Relaxed structures: Fm-3m Na2Se(110) on P3221 SiO2(01-11)

2 cells of Na2Se(110) on 2 of SiO2(01-11), with [1-10] along [2-1-10]; the film is strained by +2.3% and +1.6% in the plane and −1.1% along its normal. The learned potential PET-MAD placed the film on the substrate, for up to three pairs of terminations. DFT then relaxed up to 6 Å on each side of the interface, with the rest of the substrate held and the rest of the film rigid, and the same atoms of each slab alone.

The interface (32 Na, 72 O, 16 Se and 36 Si atoms), relaxed in r2SCAN+rVV10:
156
Lattice="4.874 0 0 0 13.6808 0 0 0 50.4" pbc="T T F"
O 3.545 5.478 6.824
O 1.108 12.318 6.824
O 1.809 3.472 7.622
O 4.245 10.313 7.622
Si 2.731 4.816 7.938
Si 0.294 11.656 7.938
O 4.761 1.616 8.088
O 2.324 8.456 8.088
Si 1.31 2.265 8.508
Si 3.747 9.106 8.508
O 2.303 0.99 8.636
O 4.74 7.83 8.636
O 1.646 5.864 8.727
O 4.083 12.705 8.727
Si 3.807 0.562 8.793
Si 1.37 7.403 8.793
O 3.58 4.306 9.295
O 1.143 11.146 9.295
O 1.1 2.708 10.069
O 3.537 9.549 10.069
O 4.152 0.84 10.739
O 1.715 7.68 10.739
Si 3.594 4.703 10.827
Si 1.157 11.543 10.827
O 4.586 5.973 11.11
O 2.149 12.813 11.11
Si 0.173 2.236 11.261
Si 2.61 9.077 11.261
O 2.179 5.136 11.462
O 4.616 11.976 11.462
O 4.017 3.386 11.69
Si 1.16 6.329 11.681
O 1.58 10.226 11.69
Si 3.597 13.17 11.681
O 1.107 1.922 12.516
O 3.544 8.762 12.516
O 1.107 6.646 13.257
O 3.544 13.487 13.257
Si 1.132 2.183 14.112
Si 3.569 9.024 14.112
O 4.112 5.115 14.26
O 1.675 11.955 14.26
O 2.092 3.444 14.432
O 4.529 10.285 14.432
Si 0.173 6.402 14.547
Si 2.61 13.242 14.547
O 4.529 2.519 14.662
O 2.092 9.36 14.662
O 1.675 0.849 14.834
O 4.112 7.689 14.834
Si 3.569 3.78 14.983
Si 1.132 10.621 14.983
O 1.107 6.158 15.838
O 3.544 12.998 15.838
O 3.544 4.042 16.578
O 1.107 10.882 16.578
Si 1.132 6.419 17.433
Si 3.569 13.259 17.433
O 1.675 2.51 17.582
O 4.112 9.351 17.582
O 4.529 0.84 17.754
O 2.092 7.68 17.754
Si 2.61 3.797 17.869
Si 0.173 10.638 17.869
O 4.529 6.755 17.984
O 2.092 13.595 17.984
O 1.675 5.085 18.156
O 4.112 11.925 18.156
Si 1.132 1.176 18.304
Si 3.569 8.016 18.304
O 3.544 3.553 19.159
O 1.107 10.393 19.159
O 1.107 1.437 19.9
O 3.544 8.277 19.9
Si 3.613 3.853 20.749
Si 1.138 10.676 20.758
O 4.075 13.609 20.921
O 4.593 5.109 21.041
O 2.095 11.943 21.042
O 1.77 6.78 21.13
Si 0.158 1.199 21.179
O 2.142 4.175 21.308
Si 2.697 8.094 21.254
O 4.541 11.023 21.332
O 4.156 2.522 21.485
O 1.73 9.369 21.497
Si 1.167 5.4 21.71
Si 3.548 12.268 21.661
O 3.802 7.985 22.441
O 1.081 0.916 22.467
O 3.459 12.51 23.249
O 1.067 5.483 23.304
Si 1.128 1.22 24.039
Si 3.718 8.091 24.049
O 2.098 2.492 24.288
O 2.168 8.403 24.371
O 1.711 11.028 24.536
O 4.1 4.129 24.613
O 4.546 1.546 24.689
Si 0.261 5.401 24.705
O 4.629 9.283 24.707
Si 2.7 12.336 24.687
O 4.137 6.722 24.762
O 1.648 13.608 24.842
Si 3.485 2.733 25.079
Si 1.32 9.576 25.079
O 3.644 12.285 25.926
O 1.115 5.411 26.014
Na 0.1 0.121 26.716
Na 4.826 7.034 27.033
Se 3.121 2.454 27.31
Se 1.7 9.318 27.32
Na 4.204 10.81 27.322
Na 0.642 3.929 27.459
Na 2.442 0.646 29.509
Na 2.426 7.508 29.579
Se 4.804 12.682 29.591
Na 2.625 4.237 29.693
Se 0.074 5.841 29.66
Na 2.267 11.099 29.678
Na 0.002 0.714 31.936
Se 2.439 2.409 31.936
Na 0.002 4.103 31.935
Na 0.002 7.555 31.936
Se 2.439 9.249 31.936
Na 0.002 10.944 31.935
Na 2.439 0.683 34.292
Na 2.439 4.134 34.292
Se 0.002 5.829 34.292
Na 2.439 7.523 34.292
Na 2.439 10.975 34.292
Se 0.002 12.669 34.292
Na 0.002 0.714 36.648
Se 2.439 2.409 36.648
Na 0.002 4.103 36.648
Na 0.002 7.555 36.648
Se 2.439 9.249 36.648
Na 0.002 10.944 36.648
Na 2.439 0.683 39.004
Na 2.439 4.134 39.005
Se 0.002 5.829 39.005
Na 2.439 7.523 39.004
Na 2.439 10.975 39.005
Se 0.002 12.669 39.005
Na 0.003 0.709 41.342
Na 0.002 4.109 41.34
Na 0.003 7.549 41.342
Na 0.002 10.949 41.34
Se 2.438 2.41 41.426
Se 2.438 9.25 41.426
Na 2.443 0.52 43.628
Na 2.443 4.296 43.631
Se 0.007 5.828 43.631
Na 2.443 7.36 43.628
Na 2.443 11.136 43.631
Se 0.007 12.669 43.631

The strained slab of Fm-3m Na2Se(110) alone (32 Na and 16 Se atoms), relaxed in r2SCAN+rVV10:
48
Lattice="4.874 0 0 0 13.6808 0 0 0 30.24" pbc="T T F"
Na 0.006 0.879 6.959
Se 2.444 2.412 6.96
Na 0.007 3.944 6.963
Na 0.006 7.72 6.959
Se 2.444 9.252 6.96
Na 0.007 10.784 6.963
Na 2.44 0.692 9.25
Na 2.44 4.134 9.247
Se 0.002 5.834 9.165
Na 2.44 7.533 9.25
Na 2.44 10.974 9.247
Se 0.002 12.675 9.165
Na 0.002 0.718 11.586
Se 2.439 2.413 11.586
Na 0.002 4.107 11.585
Na 0.002 7.559 11.586
Se 2.439 9.253 11.586
Na 0.002 10.948 11.585
Na 2.439 0.687 13.942
Na 2.439 4.139 13.942
Se 0.002 5.833 13.942
Na 2.439 7.528 13.942
Na 2.439 10.979 13.942
Se 0.002 12.674 13.942
Na 0.002 0.718 16.299
Se 2.439 2.413 16.298
Na 0.002 4.107 16.298
Na 0.002 7.559 16.299
Se 2.439 9.253 16.298
Na 0.002 10.948 16.298
Na 2.439 0.687 18.654
Na 2.439 4.139 18.655
Se 0.002 5.833 18.655
Na 2.439 7.528 18.654
Na 2.439 10.979 18.655
Se 0.002 12.674 18.655
Na 0.003 0.713 20.992
Na 0.001 4.113 20.991
Na 0.003 7.554 20.992
Na 0.001 10.953 20.991
Se 2.438 2.414 21.076
Se 2.438 9.255 21.076
Na 2.443 0.524 23.278
Na 2.443 4.3 23.281
Se 0.007 5.832 23.281
Na 2.443 7.364 23.278
Na 2.443 11.141 23.281
Se 0.007 12.673 23.281
